Relaxed surfaces of Pt5TlP (P4/mmm)

Miller indices refer to the conventional cell with roughly a = 4.0 Å, c = 7.2 Å. A slab's termination, or an adsorbate's site, needn't be the most stable one. Unless it was free, the lattice is the bulk crystal's, which may come from another functional.

A (001) slab (1 P, 5 Pt and 1 Tl atoms), relaxed in RPBE with the first 3 atoms held:
7
Lattice="4.0274 0 0 0 4.0274 0 0 0 19.4505" pbc="T T F"
P 0 0 8.621
Pt 2.014 0 10.043
Pt 0 2.014 10.043
Pt 2.014 0 7.249
Pt 0 2.014 7.249
Pt 0 0 12.033
Tl 2.014 2.014 12.639
